Relaxed structures: amorphous SiO2/HfO2 with an oxide layer of 50% Ag and 50% Ta

Each slab has the added oxide between SiO2 below and HfO2 above. Learned potentials melted, quenched and relaxed it. DFT then relaxed only its middle, for up to 12 steps.

A slab (Ag4Hf24O108Si24Ta4), relaxed in r2SCAN:
164
Lattice="10.5 0 0 0 10.5 0 0 0 29" pbc="T T F"
O 8.595 2.858 5.132
O 0.786 3.398 5.308
O 10.207 0.818 5.397
O 5.875 2.416 5.454
O 2.65 5.409 5.471
O 3.262 2.797 5.607
Si 10.053 2.413 5.735
O 3.583 8.041 5.681
O 1.741 9.798 5.673
O 4.184 0.282 5.893
Si 7.246 3.088 6.033
Si 2.167 3.931 6.012
Si 4.482 1.883 6.138
O 9.866 8.601 6.091
O 5.073 6.066 6.245
Si 0.245 10.005 6.207
O 7.181 4.684 6.316
Si 3.532 6.531 6.285
O 7.477 7.368 6.282
Si 3.209 9.513 6.268
Si 6.567 6.095 6.819
Si 8.673 8.107 7.115
O 10.048 2.59 7.345
O 7.49 2.323 7.443
O 2.063 4.099 7.646
O 4.572 2.184 7.727
O 2.935 6.519 7.805
O 0.291 10.341 7.797
O 3.147 9.309 7.87
O 8.343 9.506 7.909
Si 8.811 2.454 8.365
O 6.499 6.269 8.44
O 8.938 7.068 8.384
Si 2.335 5.307 8.717
Si 9.527 10.202 8.807
Si 4.933 1.613 9.23
O 9.03 1.147 9.283
O 8.81 3.688 9.398
Si 7.653 6.855 9.418
Si 3.243 9.658 9.425
O 1.018 5.595 9.577
O 3.6 0.739 9.653
O 6.146 0.635 9.825
O 3.555 5.057 9.778
O 4.437 8.668 9.786
O 5.338 3.007 9.958
O 9.865 9.275 10.064
O 6.902 8.01 10.278
O 1.951 9.21 10.278
O 8.129 5.892 10.586
Si 8.659 4.409 10.836
Si 5.418 8.193 10.938
Si 0.572 8.845 11.037
Si 0.825 5.734 11.195
Si 3.837 5.451 11.331
O 0.392 7.278 11.421
Si 6.412 0.381 11.454
Si 5.842 3.22 11.486
O 4.713 6.832 11.528
O 7.43 3.659 11.634
O 10.121 4.659 11.564
O 2.285 5.47 11.924
O 5.596 9.503 11.915
O 7.907 0.237 11.991
O 4.771 4.308 12.062
O 5.726 1.735 12.171
O 0.459 9.709 12.403
Ag 9.186 1.564 13.132
Ag 8.065 9.02 13.355
O 2.139 7.744 13.696
O 2.896 10.487 13.817
Ta 1.367 9.543 14.073
O 10.494 2.83 14.325
Ag 4.844 0.572 14.374
O 7.939 7.351 14.708
Ag 2.18 2.421 14.76
O 4.686 7.597 14.815
O 0.1 8.454 15.121
O 0.669 0.428 15.26
O 5.781 5.285 15.307
O 10.396 5.411 15.313
Ta 2.982 7.282 15.281
O 6.61 1.594 15.397
O 8.111 3.849 15.801
Ta 9.916 3.646 15.872
Hf 6.354 7.087 15.894
Hf 9.578 7.054 15.918
O 4.08 2.636 16
Hf 6.074 3.545 16.014
O 8.711 10.229 16.041
O 6.173 9.193 16.169
O 2.719 5.69 16.266
O 2.498 8.78 16.266
Si 10.113 0.441 16.464
Ta 6.968 0.218 16.654
O 9.762 1.936 16.923
O 7.976 6.852 17.217
O 2.569 0.748 17.413
Si 3.76 1.808 17.372
O 5.156 0.917 17.647
O 0.366 4.127 17.722
O 0.316 6.921 17.656
O 6.149 3.857 17.891
O 5.541 7.166 17.941
O 0.099 10.237 17.873
Hf 1.965 5.495 18.111
Hf 2.116 9.454 18.202
O 7.426 0.134 18.527
O 3.543 2.88 18.566
O 2.537 7.432 18.636
Hf 7.386 7.013 19.116
O 3.857 9.483 19.237
O 3.635 5.373 19.311
Hf 5.571 0.126 19.509
Hf 5.037 3.851 19.498
O 8.87 5.642 19.546
Hf 4.378 7.331 19.528
O 8.783 8.405 19.461
Hf 9.707 0.621 19.609
O 8.682 2.283 19.575
Hf 9.905 3.824 19.556
Hf 10.387 7.313 19.571
O 0.636 1.955 19.994
O 0.914 5.439 20.007
O 0.92 9.083 19.989
O 5.862 2.016 20.108
O 6.072 5.676 20.074
O 6.153 8.696 20.053
O 4.874 0.244 21.678
O 10.124 0.25 21.672
O 4.87 3.748 21.675
O 10.119 3.749 21.673
O 4.872 7.248 21.678
O 10.122 7.241 21.675
O 2.149 0.243 21.874
O 7.401 0.244 21.864
O 2.147 3.744 21.878
O 7.397 3.744 21.866
O 2.149 7.238 21.876
O 7.399 7.245 21.866
Hf 1.035 1.993 22.159
Hf 6.284 1.993 22.156
Hf 1.033 5.491 22.165
Hf 6.283 5.494 22.155
Hf 1.036 8.991 22.159
Hf 6.283 8.994 22.16
Hf 3.62 0.241 23.263
Hf 8.871 0.244 23.255
Hf 3.621 3.742 23.264
Hf 8.867 3.743 23.257
Hf 3.621 7.24 23.265
Hf 8.868 7.243 23.257
O 4.914 1.993 23.629
O 10.162 1.996 23.628
O 4.917 5.494 23.632
O 10.162 5.493 23.637
O 4.914 8.996 23.635
O 10.162 8.997 23.625
O 2.472 1.992 23.69
O 7.72 1.994 23.683
O 2.474 5.491 23.696
O 7.721 5.494 23.681
O 2.472 8.99 23.688
O 7.722 8.994 23.683

A slab (Ag4Hf24O108Si24Ta4), relaxed in r2SCAN:
164
Lattice="10.5 0 0 0 10.5 0 0 0 29" pbc="T T F"
O 8.186 3.61 5.231
O 2.804 2.815 5.25
O 5.684 2.677 5.398
O 4.209 0.537 5.461
O 9.304 6.249 5.488
O 7.726 0.898 5.615
O 0.268 4.088 5.571
O 0.856 7.983 5.673
Si 4.201 2.12 5.823
Si 7.235 2.443 5.906
Si 9.264 4.665 5.905
O 8.827 8.846 5.914
O 6.186 9.282 5.894
O 3.549 8.567 5.981
Si 1.425 3.113 6.142
Si 9.853 7.605 6.224
Si 4.667 9.713 6.282
Si 7.643 9.903 6.307
O 0.707 1.694 6.536
Si 2.077 8.446 6.656
O 1.689 9.894 7.261
O 4.124 2.274 7.429
O 7.365 2.613 7.528
O 1.978 3.761 7.527
O 8.797 4.752 7.459
Si 0.971 0.713 7.819
O 2.145 7.383 7.889
O 10.065 7.369 7.851
O 4.688 10.034 7.87
O 7.71 10.076 7.918
Si 2.926 2.761 8.396
Si 7.881 3.848 8.446
O 10.11 0.345 8.581
O 1.993 1.491 8.826
Si 0.854 7.152 8.854
O 6.6 4.651 9.037
Si 8.601 0.058 9.213
Si 4.85 10.148 9.461
O 3.554 3.618 9.577
O 1.077 5.753 9.648
O 8.908 3.575 9.679
Ag 3.896 7.17 9.765
O 0.718 8.277 10.005
O 8.636 9.072 10.01
O 5.973 9.193 10.043
O 4.977 1.137 10.088
O 7.939 1.141 10.08
O 7.004 6.961 10.183
O 3.516 9.452 10.217
Si 6.566 5.457 10.443
Si 7.293 8.495 10.644
O 4.958 5.404 10.904
Si 3.862 4.171 11.034
Si 8.886 3.838 11.272
Si 1.095 5.432 11.265
O 7.577 4.803 11.5
O 10.291 4.589 11.643
Si 0.646 8.307 11.631
Si 5.033 1.469 11.687
O 2.476 4.672 11.671
Si 3.206 9.614 11.833
O 4.488 2.994 11.937
O 1.613 9.54 12.045
O 1.211 6.837 12.056
O 3.874 0.509 12.328
O 7.253 8.561 12.258
O 8.73 2.661 12.356
O 9.806 8.49 12.449
O 6.414 1.307 12.467
O 3.854 8.486 12.805
Si 7.464 2.262 13.284
Si 8.457 8.498 13.351
O 6.615 3.546 13.8
O 8.311 7.12 14.207
O 8.544 9.73 14.367
Ag 4.321 3.147 14.552
Ta 4.167 9.229 14.601
O 5.789 10.052 14.563
O 7.986 1.717 14.748
Ag 0.32 10.009 15.004
O 2.797 10.359 14.978
Hf 7.009 3.462 15.801
Hf 7.289 10.477 15.835
O 8.287 5.004 15.927
O 4.4 8.114 16.028
O 5.352 4.481 16.084
Ta 8.314 6.913 16.11
O 0.417 1.48 16.241
O 5.925 1.543 16.241
Ag 2.709 1.68 16.294
O 9.912 7.957 16.28
O 7.125 8.381 16.363
O 8.819 0.156 17.581
O 6.638 6.409 17.698
O 1.444 3.577 17.784
O 6.385 10.101 17.847
Ta 10.432 1.26 17.949
O 4.044 3.002 17.933
O 6.742 3.209 17.882
Hf 5.345 8.206 17.878
O 3.877 10.208 17.907
O 9.235 6.337 18.028
O 1.239 6.38 17.979
O 4.112 6.494 18.015
O 0.898 9.947 18
O 9.486 3.1 18.097
Hf 5.278 4.794 18.11
Hf 5.247 1.3 18.18
Hf 0.095 8.106 18.226
Ta 0.189 4.778 18.493
O 1.423 1.416 19.311
Hf 2.672 3.07 19.438
Hf 2.572 10.069 19.395
Hf 7.811 10.117 19.405
Hf 7.938 3.047 19.488
Hf 7.77 6.504 19.474
Hf 2.755 6.589 19.471
O 6.754 8.267 19.504
O 6.688 1.345 19.658
O 6.692 4.821 19.739
O 1.56 8.242 19.664
O 9.271 8.42 19.739
O 4.046 8.331 19.8
O 9.231 1.242 19.887
O 3.912 1.337 19.923
O 3.957 4.76 19.865
O 9.272 4.779 19.944
O 1.375 4.794 19.958
O 2.849 3.055 21.558
O 8.1 3.063 21.561
O 2.855 6.561 21.556
O 8.103 6.56 21.562
O 2.853 10.067 21.561
O 8.104 10.06 21.561
O 0.128 3.061 21.757
O 5.378 3.059 21.755
O 0.13 6.559 21.751
O 5.38 6.561 21.758
O 0.13 10.06 21.759
O 5.382 10.061 21.752
Hf 4.263 1.309 22.045
Hf 9.516 1.31 22.045
Hf 4.267 4.81 22.041
Hf 9.514 4.81 22.045
Hf 4.268 8.312 22.043
Hf 9.516 8.309 22.045
Hf 1.601 3.059 23.144
Hf 6.849 3.059 23.145
Hf 1.602 6.558 23.14
Hf 6.853 6.559 23.148
Hf 1.602 10.06 23.146
Hf 6.851 10.06 23.145
O 2.895 1.311 23.52
O 8.143 1.312 23.516
O 2.896 4.809 23.511
O 8.146 4.812 23.52
O 2.896 8.312 23.512
O 8.146 8.31 23.518
O 0.453 1.311 23.572
O 5.702 1.309 23.571
O 0.455 4.813 23.57
O 5.704 4.81 23.569
O 0.455 8.307 23.571
O 5.705 8.313 23.573

A slab (Ag4Hf24O108Si24Ta4), relaxed in r2SCAN:
164
Lattice="10.5 0 0 0 10.5 0 0 0 29" pbc="T T F"
O 7.322 1.73 5.251
O 6.641 9.567 5.33
O 9.236 10.458 5.359
O 7.495 7.1 5.517
O 0.609 8.67 5.476
O 7.77 4.581 5.568
O 1.306 0.767 5.719
Si 7.697 0.242 5.803
O 10.034 6.24 5.782
O 4.83 7.526 5.918
O 2.22 6.694 5.976
Si 0.179 10.134 6.014
Si 6.352 8.117 6.062
O 3.028 2.708 6.189
Si 7.357 3.101 6.157
Si 8.454 5.959 6.159
O 4.219 4.967 6.279
Si 0.727 7.261 6.276
Si 3.73 6.478 6.543
O 5.844 3.1 6.774
Si 1.938 1.7 6.891
Si 4.263 3.494 6.946
O 8.655 2.882 7.086
O 7.672 0.173 7.437
O 6.643 8.289 7.645
O 0.143 10.117 7.644
O 0.671 2.4 7.692
O 8.443 6.073 7.792
O 0.541 7.594 7.877
O 2.887 0.908 7.978
O 3.634 6.554 8.14
Si 9.725 2.888 8.273
Si 7.491 9.409 8.446
O 3.903 3.24 8.538
Si 0.024 8.908 8.725
O 10.012 4.357 8.908
O 8.904 8.774 8.886
Si 3.813 1.724 9.056
Si 9.125 5.752 9.241
O 5.337 1.237 9.251
O 9.31 1.933 9.5
Si 3.607 6.574 9.789
O 6.706 9.716 9.81
O 10.379 6.391 9.992
Ag 1.608 4.417 10.127
O 0.623 8.916 10.19
O 7.913 6.045 10.297
O 2.124 6.773 10.338
O 4.096 5.115 10.437
Si 6.162 0.557 10.492
O 3.108 1.829 10.504
O 4.646 7.639 10.466
Si 0.55 7.48 11.041
O 7.436 1.27 11.148
Si 8.897 1.966 11.074
O 2.52 10.053 11.534
O 8.63 3.491 11.561
O 5.051 0.41 11.668
Si 3.489 0.834 11.733
Si 8.067 6.853 11.753
O 10.073 1.29 11.947
O 6.009 3.929 11.915
O 9.507 7.576 11.888
Si 4.619 4.777 11.962
Si 5.155 7.633 12.031
O 6.777 7.866 11.989
O 1.443 7.704 12.439
Si 7.503 4.066 12.605
O 4.968 6.173 12.709
Si 2.474 8.911 12.719
O 3.442 4.092 12.829
O 7.88 5.645 12.859
O 4.046 8.51 12.879
O 2.965 1.522 13.084
Hf 0.869 1.111 13.426
O 1.763 9.757 13.91
O 7.572 3.258 13.982
O 1.045 3.093 14.12
Ta 3.265 3.087 14.529
O 5.027 2.705 14.801
O 5.942 8.499 14.831
O 10.226 1.007 14.995
Ag 1.224 5.852 15.346
Ag 6.642 6.342 15.262
O 2.303 1.779 15.682
Hf 6.824 2.814 15.781
O 3.073 4.426 15.842
O 6.887 0.724 15.943
Ag 2.364 9.878 15.947
Ta 0.428 2.511 15.989
Ta 6.579 9.396 16.226
O 7.566 4.691 16.365
O 8.108 8.288 16.535
O 0.172 4.312 16.627
O 8.933 2.468 16.679
O 5.567 3.251 17.428
O 5.24 9.119 17.593
O 2.164 6.324 17.689
O 0.643 1.75 17.808
Hf 8.864 4.339 17.872
Hf 3.538 4.524 17.879
O 4.823 6.226 17.886
O 2.49 9.508 17.94
O 10.173 9.58 17.926
O 9.63 6.399 17.957
Hf 9.146 0.988 18.204
Hf 3.41 7.82 18.273
Ta 8.925 8.137 18.298
O 3.177 2.667 18.361
O 7.696 10.051 18.431
O 7.932 2.38 18.941
O 7.35 4.786 19.174
Hf 6.024 2.816 19.302
O 7.329 7.763 19.341
Hf 0.861 6.089 19.352
Hf 1.58 2.526 19.508
O 2.192 4.61 19.526
Hf 6.034 6.146 19.48
Hf 6.031 9.608 19.453
Hf 1.157 9.719 19.497
O 10.142 4.364 19.633
O 5.317 0.925 19.76
O 2.086 7.823 19.791
O 10.06 0.803 19.948
O 4.839 4.437 19.876
O 4.776 7.976 19.903
O 10.051 7.982 19.925
O 2.225 0.773 20.057
O 0.745 2.65 21.564
O 5.993 2.655 21.557
O 0.746 6.156 21.562
O 5.994 6.152 21.555
O 0.746 9.652 21.567
O 5.995 9.652 21.557
O 3.464 2.653 21.748
O 3.467 9.656 21.749
O 8.719 2.655 21.756
O 3.468 6.154 21.756
O 8.717 6.156 21.751
O 8.72 9.653 21.757
Hf 4.584 0.905 22.036
Hf 9.835 0.904 22.048
Hf 4.581 4.403 22.038
Hf 9.831 4.407 22.042
Hf 4.584 7.905 22.036
Hf 9.836 7.904 22.047
Hf 1.997 2.652 23.146
Hf 7.245 2.653 23.143
Hf 1.997 6.153 23.147
Hf 7.245 6.153 23.142
Hf 2.002 9.653 23.148
Hf 7.247 9.652 23.143
O 0.703 0.905 23.524
O 5.951 0.906 23.51
O 0.7 4.408 23.515
O 5.947 4.404 23.514
O 0.706 7.902 23.522
O 5.952 7.904 23.511
O 3.147 0.904 23.565
O 8.392 0.903 23.569
O 3.142 4.399 23.567
O 8.39 4.406 23.566
O 3.148 7.907 23.566
O 8.394 7.901 23.57

A slab (Ag4Hf24O108Si24Ta4), relaxed in r2SCAN:
164
Lattice="10.5 0 0 0 10.5 0 0 0 29" pbc="T T F"
O 9.89 1.242 5.228
O 2.17 0.05 5.269
O 4.675 0.869 5.294
O 7.197 1.579 5.471
O 4.207 8.718 5.63
O 5.341 3.475 5.749
Si 0.76 0.581 5.921
Si 3.661 10.243 5.898
Si 5.706 1.906 6.014
O 4.379 6.017 6.008
O 2.787 3.875 6.11
Si 8.631 1.666 6.221
Si 4.265 4.461 6.463
Si 4.683 7.5 6.621
O 0.191 9.733 6.628
O 1.183 1.843 6.846
O 8.65 3.185 6.81
O 0.354 4.46 6.779
O 6.298 7.531 6.882
Si 1.56 3.396 7.058
O 8.454 5.859 7.185
Si 9.352 4.511 7.414
O 8.646 0.603 7.464
O 3.704 10.429 7.524
O 5.608 1.663 7.631
Si 7.62 7.162 7.769
O 8.622 8.437 7.766
Si 9.533 9.768 7.77
O 3.813 7.754 7.976
O 4.452 4.374 8.087
Si 4.726 0.668 8.554
O 2.054 3.38 8.603
O 9.582 4.357 9.01
Si 3.576 3.432 9.197
O 7.454 6.931 9.325
O 10.076 10.032 9.279
O 3.976 1.864 9.389
Si 3.938 7.173 9.512
O 5.118 6.088 9.611
O 5.497 10.263 9.642
Ag 0.688 5.569 9.704
O 7.276 4.308 9.81
O 9.731 2.14 9.96
Si 6.633 5.758 10.058
O 2.58 6.469 10.141
Si 8.749 3.498 10.337
Si 10.195 0.656 10.469
O 4.223 8.29 10.622
O 3.566 4.044 10.678
O 1.223 0.489 10.984
Si 4.946 9.657 11.084
O 7.688 2.521 11.328
O 9.524 4.361 11.533
O 6.755 6.23 11.573
O 3.829 0.152 11.651
O 9.184 0.374 11.74
Ag 5.418 2.916 11.736
Ag 9.328 6.692 11.836
Ta 2.728 5.53 11.927
Si 2.299 0.422 12.223
O 6.108 9.35 12.162
Si 8.406 1.608 12.454
O 1.277 4.494 12.492
O 4.47 5.413 12.645
O 2.346 1.922 12.822
Si 5.992 5.85 12.938
O 2.341 7.01 12.924
O 8.462 8.322 13.031
Si 10.234 4.088 13.144
O 9.492 2.523 13.283
O 1.957 9.794 13.315
Si 6.937 8.579 13.366
O 7.253 1.161 13.509
O 6.791 4.647 13.578
O 6.072 7.243 13.766
O 9.466 5.308 13.901
Hf 2.466 2.622 14.638
O 0.555 3.514 14.634
Hf 2.575 8.273 14.566
Ag 9.869 8.098 14.741
O 6.922 9.425 14.817
Si 7.411 0.48 14.979
O 4.105 1.619 15.017
O 3.37 4.303 14.981
O 4.124 9.462 15.124
Hf 7.858 5.155 15.222
O 8.981 0.622 15.357
O 3.811 6.92 15.416
Ta 9.987 2.226 15.72
O 8.689 3.521 15.944
O 1.199 8.045 15.944
O 1.348 1.521 15.984
O 7.872 6.957 16.044
O 6.09 4.668 16.05
O 6.492 1.048 16.175
Ta 4.381 5.337 16.214
Ta 4.392 0.338 16.317
Hf 6.681 8.035 17.222
O 2.951 10.309 17.437
O 10.032 2.118 17.614
O 4.535 2.058 17.719
O 5.38 6.672 17.697
O 5.504 9.79 17.72
O 3.613 4.862 17.819
O 0.968 5.771 17.94
O 0.238 9.733 17.915
Hf 1.1 7.771 18.047
Hf 1.335 0.978 18.167
Hf 6.456 1.531 18.294
O 1.831 3.046 18.32
O 8.001 8.448 18.515
O 7.431 3.151 18.701
Si 1.287 4.516 18.899
O 2.866 7.927 18.856
O 8.091 0.699 19.106
Hf 9.132 2.554 19.445
Hf 3.672 2.923 19.424
Hf 4.203 6.174 19.408
Hf 9.344 9.593 19.417
Hf 4.074 9.709 19.383
O 2.759 0.946 19.622
O 10.43 4.152 19.733
O 0.1 8.009 19.803
O 5.347 0.907 19.881
O 0.026 0.955 19.865
O 5.109 4.398 19.897
O 2.517 4.742 19.949
O 5.151 8.018 19.927
O 4.043 2.689 21.53
O 9.294 2.682 21.526
O 4.036 6.198 21.534
O 9.287 6.192 21.526
O 4.034 9.695 21.531
O 9.284 9.693 21.524
O 1.321 2.69 21.718
O 6.571 2.69 21.718
O 1.314 6.192 21.725
O 6.562 6.193 21.727
O 1.312 9.693 21.725
O 6.562 9.691 21.726
Hf 0.199 0.942 22.01
Hf 5.449 0.942 22.013
Hf 0.205 4.438 22.009
Hf 5.454 4.439 22.014
Hf 0.199 7.943 22.011
Hf 5.447 7.944 22.019
Hf 2.787 2.69 23.112
Hf 8.038 2.687 23.109
Hf 2.785 6.192 23.116
Hf 8.037 6.19 23.111
Hf 2.783 9.693 23.115
Hf 8.035 9.691 23.111
O 1.635 0.946 23.54
O 4.078 0.943 23.487
O 6.887 0.944 23.539
O 9.328 0.937 23.484
O 1.641 4.439 23.538
O 4.081 4.441 23.483
O 6.893 4.438 23.539
O 9.332 4.436 23.477
O 1.635 7.943 23.538
O 4.076 7.947 23.491
O 6.888 7.941 23.541
O 9.328 7.942 23.481

A slab (Ag4Hf24O108Si24Ta4), relaxed in r2SCAN:
164
Lattice="10.5 0 0 0 10.5 0 0 0 29" pbc="T T F"
O 2.688 8.373 5.132
O 8.114 7.74 5.229
O 5.634 8.903 5.172
O 8.917 5.226 5.464
O 0.233 7.231 5.454
O 9.83 2.774 5.677
O 2.514 5.866 5.802
Si 4.132 8.754 5.834
O 7.098 3.295 5.881
Si 9.237 6.753 5.892
O 1.936 1.716 5.952
Si 1.753 7.309 5.979
Si 7.04 8.724 5.976
O 4.581 2.198 6.142
O 4.945 4.82 6.123
Si 8.638 3.799 6.178
O 7.721 10.191 6.195
O 3.812 10.216 6.442
O 10.269 0.332 6.548
Si 0.407 1.832 6.504
Si 5.612 3.394 6.546
Si 3.354 1.25 6.653
Si 3.883 5.871 6.697
O 4.424 7.41 6.722
Si 8.854 0.055 7.308
O 9.16 6.843 7.515
O 6.888 8.104 7.498
O 1.863 7.658 7.599
O 8.757 3.938 7.804
O 0.353 2.418 8.042
O 3.043 1.366 8.222
O 8.46 1.379 8.158
O 5.71 3.415 8.15
O 3.432 5.638 8.252
Si 8.254 7.881 8.369
O 9.001 9.326 8.352
Si 9.342 2.672 8.636
Si 2.546 6.866 8.877
O 3.551 7.873 9.64
Si 5.34 3.412 9.749
Si 3.443 1.3 9.774
O 7.879 7.351 9.814
O 4.966 1.842 9.995
O 1.459 6.33 9.954
O 9.508 2.79 10.216
O 3.422 10.346 10.397
O 4.067 4.171 10.487
O 2.396 2.208 10.603
O 6.632 3.911 10.594
Si 3.073 8.878 10.809
O 1.457 8.676 11.007
Si 0.943 7.144 11.266
O 8.334 0.793 11.401
Si 2.884 3.499 11.447
O 9.892 6.961 11.442
Si 8.322 7.272 11.357
Si 9.18 2.148 11.666
O 1.696 4.439 11.972
Si 7.212 4.399 12.046
O 7.613 5.966 11.985
O 8.035 8.672 12.086
O 3.755 8.389 12.204
O 5.961 10.329 12.245
Si 7.522 10.213 12.336
O 8.408 3.366 12.422
O 10.44 1.76 12.604
Ag 5.547 1.926 12.692
O 1.622 6.81 12.736
O 3.448 3.093 12.943
O 6.187 4.271 13.287
Si 3.043 7.471 13.303
O 3.759 6.055 13.631
O 8.024 0.137 13.858
O 2.091 0.91 13.995
Si 0.663 1.675 14.046
Hf 2.15 4.704 13.957
Ag 5.358 9.344 14.406
O 1.101 3.153 14.585
O 5.901 7.18 14.562
O 10.031 8.041 14.65
O 2.617 8.212 14.637
Hf 5.378 5.362 14.728
Ag 7.98 7.48 14.675
O 4.881 1.032 14.904
Ta 3.39 2.009 14.938
O 10.233 1.021 15.203
O 3.739 3.997 15.181
Ta 8.462 0.512 15.628
Ta 0.981 7.833 15.653
O 1.492 5.873 15.766
O 7.483 2.01 16.05
O 7.702 9.397 16.263
O 1.34 9.457 16.484
O 6.164 5.324 16.616
O 2.778 1.731 16.679
O 0.26 7.411 17.625
O 8.843 0.625 17.83
O 0.475 3.867 17.872
Hf 1.571 5.623 17.926
O 8.302 4.08 17.98
O 3.027 4.178 17.953
O 2.801 7.339 17.953
Hf 7.274 2.148 18.084
O 7.904 7.159 18.059
O 6.15 0.547 18.247
Hf 7.06 9.267 18.153
Hf 1.807 2.388 18.294
Ta 6.947 5.453 18.269
O 5.398 8.359 18.418
Hf 1.57 9.037 18.398
O 1.14 0.493 18.576
O 5.912 3.5 18.707
Ag 4.368 0.479 19.407
O 5.46 5.837 19.445
Hf 9.656 3.978 19.537
Hf 9.421 7.349 19.466
Hf 4.086 7.436 19.512
Hf 9.838 0.545 19.6
Hf 4.198 4.093 19.555
O 0.221 5.761 19.552
O 0.065 9.034 19.709
O 8.252 2.168 19.921
O 0.283 2.34 19.874
O 3.051 2.401 19.907
O 8.099 9.182 19.897
O 8.19 5.62 20.03
O 2.916 5.707 19.998
O 2.943 9.092 19.952
O 4.111 0.45 21.649
O 9.36 0.451 21.648
O 4.106 3.959 21.647
O 9.357 3.952 21.649
O 4.112 7.452 21.647
O 9.361 7.454 21.646
O 1.584 0.453 21.844
O 6.834 0.452 21.84
O 1.581 3.953 21.844
O 6.831 3.953 21.843
O 1.587 7.455 21.838
O 6.836 7.454 21.846
Hf 2.697 2.204 22.133
Hf 7.948 2.203 22.133
Hf 2.7 5.704 22.131
Hf 7.948 5.703 22.132
Hf 2.703 9.204 22.132
Hf 7.953 9.203 22.134
Hf 0.115 0.451 23.232
Hf 5.368 0.451 23.231
Hf 0.111 3.952 23.233
Hf 5.361 3.953 23.23
Hf 0.118 7.453 23.228
Hf 5.365 7.453 23.232
O 4.071 2.209 23.601
O 9.32 2.204 23.605
O 4.068 5.706 23.607
O 9.321 5.706 23.603
O 4.076 9.202 23.607
O 9.327 9.204 23.606
O 1.261 2.202 23.66
O 6.511 2.201 23.656
O 1.262 5.703 23.654
O 6.51 5.702 23.657
O 1.268 9.201 23.655
O 6.517 9.204 23.658

A slab (Ag4Hf24O108Si24Ta4), relaxed in r2SCAN:
164
Lattice="10.5 0 0 0 10.5 0 0 0 29" pbc="T T F"
O 8.064 9.692 5.079
O 6.904 7.275 5.321
O 8.141 2.042 5.52
O 1.685 6.778 5.59
O 9.667 7.594 5.595
O 1.143 9.414 5.584
O 4.306 6.373 5.717
Si 8.178 8.204 5.784
O 1.596 1.596 5.898
O 2.412 4.269 5.958
Si 8.206 0.493 6.074
Si 0.683 7.931 6.118
Si 2.838 5.842 6.244
O 10.346 3.455 6.273
Si 5.647 7.048 6.373
Si 0.858 0.258 6.466
Si 1.409 3.101 6.531
O 9.749 0.4 6.588
Si 8.802 3.103 6.597
O 8.108 4.556 6.772
O 5.395 8.51 7.102
O 6.993 0.261 7.169
O 7.948 8.412 7.405
O 6.148 6.028 7.521
O 0.767 7.976 7.748
O 2.857 6.079 7.838
Si 6.639 9.309 7.837
O 8.52 2.298 7.994
O 1.36 10.481 7.989
O 1.627 2.932 8.118
Si 7.375 5.182 8.089
Si 0.899 9.18 8.839
O 6.852 3.969 9.023
O 4.144 2.806 9.169
O 8.232 5.844 9.251
Si 2.655 6.919 9.31
Si 2.554 2.559 9.384
O 2.244 8.499 9.435
O 6.34 9.146 9.407
Si 8.05 2.003 9.565
O 8.632 0.495 9.818
O 10.183 9.043 9.828
O 2.37 1.058 9.989
O 6.486 1.741 9.965
O 1.522 6.011 10.069
Si 5.199 2.618 10.422
Si 6.853 5.076 10.425
O 6.335 6.63 10.538
O 3.825 7.085 10.457
O 2.103 3.498 10.607
Ag 9.712 6.819 10.61
Si 6.592 8.216 10.732
O 8.803 2.816 10.791
Si 9.171 9.866 10.798
O 5.616 4.072 11.078
Si 1.511 4.837 11.202
O 8.078 8.727 11.235
Si 3.054 0.713 11.429
O 4.377 1.671 11.516
O 10.454 4.67 11.531
O 3.267 9.632 11.564
O 7.895 5.033 11.695
Si 3.941 8.163 11.719
O 5.512 8.551 11.883
Si 9.08 3.932 11.953
O 10.126 10.322 11.989
O 2.332 5.169 12.537
O 1.96 1.121 12.57
Si 0.555 0.509 13.143
O 3.333 7.488 13.062
O 9.024 3.78 13.537
Ag 6.508 4.543 13.476
Si 2.28 6.375 13.632
O 0.75 6.981 13.593
O 10.151 1.611 13.794
Ag 3.161 2.809 14.184
O 0.966 9.845 14.201
O 5.256 3.021 14.329
O 8.741 8.698 14.368
Ta 10.452 8.339 14.709
O 1.277 3.251 15.096
O 2.582 5.855 15.113
Ta 9.831 2.948 15.225
O 7.801 2.722 15.669
Ag 8.37 10.483 15.722
Ta 6.002 3.019 16.018
O 9.987 1.522 16.436
O 10.122 4.54 16.364
Hf 1.82 4.6 16.504
O 5.677 4.783 16.487
O 0.115 8.114 16.507
O 4.957 1.437 16.553
O 3.288 3.855 17.671
O 1.218 5.939 17.995
O 8.857 10.112 18.125
O 0.886 3.122 18.197
O 3.706 6.697 18.168
O 3.709 10.004 18.203
O 6.169 10.033 18.217
O 5.951 2.92 18.262
O 8.81 3.1 18.29
O 9.081 6.635 18.308
O 6.206 6.744 18.311
O 0.875 10.169 18.296
Ta 4.967 1.061 18.404
Hf 4.915 5.033 18.389
Hf 10.051 8.485 18.447
Hf 10.082 1.393 18.493
Hf 9.97 4.809 18.521
Hf 4.841 8.311 18.691
O 3.424 1.535 19.519
Hf 2.239 3.231 19.68
Hf 2.262 6.532 19.693
Hf 2.241 10.134 19.695
Hf 7.445 3.099 19.758
Hf 7.584 6.625 19.765
Hf 7.548 10.103 19.77
O 8.627 1.327 20.008
O 8.578 4.84 20.047
O 3.429 4.864 19.99
O 0.864 8.229 20.02
O 8.639 8.409 20.009
O 6.054 1.256 20.133
O 6.098 4.824 20.11
O 3.365 8.34 20.057
O 0.931 1.399 20.177
O 0.816 4.841 20.204
O 6.107 8.402 20.252
O 1.989 3.097 21.846
O 1.994 6.593 21.845
O 1.989 10.091 21.845
O 7.245 3.094 21.854
O 7.245 6.587 21.85
O 7.239 10.097 21.852
O 4.715 3.093 22.039
O 9.965 3.097 22.05
O 4.717 6.593 22.047
O 9.966 6.597 22.042
O 4.713 10.096 22.047
O 9.959 10.094 22.037
Hf 0.575 1.343 22.326
Hf 5.83 1.346 22.337
Hf 0.58 4.848 22.331
Hf 5.831 4.843 22.333
Hf 0.579 8.347 22.327
Hf 5.827 8.345 22.334
Hf 3.241 3.093 23.429
Hf 8.493 3.095 23.44
Hf 3.241 6.593 23.433
Hf 8.495 6.594 23.435
Hf 3.239 10.093 23.432
Hf 8.493 10.093 23.434
O 1.942 1.343 23.798
O 7.195 1.348 23.813
O 1.944 4.849 23.808
O 7.196 4.843 23.812
O 1.946 8.345 23.802
O 7.198 8.343 23.804
O 4.384 1.348 23.858
O 9.637 1.339 23.854
O 4.386 4.839 23.853
O 9.639 4.849 23.858
O 4.387 8.343 23.858
O 9.64 8.346 23.855
